Relaxed crystal structures

Cs2ScInF6 (Fm-3m), relaxed in r2SCAN:
{"group": "Fm-3m", "cell": {"a": 9.317}, "sites": [["In", "4a", 0, 0, 0], ["Cs", "8c", 0.25, 0.25, 0.25], ["Sc", "4b", 0.5, 0.5, 0.5], ["F", "24e", 0.2831, 0, 0]]}

Hg2ScAlF6 (Fm-3m), relaxed in r2SCAN:
{"group": "Fm-3m", "cell": {"a": 8.132}, "sites": [["Al", "4a", 0, 0, 0], ["Hg", "8c", 0.25, 0.25, 0.25], ["Sc", "4b", 0.5, 0.5, 0.5], ["F", "24e", 0.2308, 0, 0]]}

Cs2LiScF6 (Fm-3m), relaxed in HSE06:
{"group": "Fm-3m", "cell": {"a": 8.716}, "sites": [["Li", "4a", 0, 0, 0], ["Cs", "8c", 0.25, 0.25, 0.25], ["Sc", "4b", 0.5, 0.5, 0.5], ["F", "24e", 0.2657, 0, 0]]}
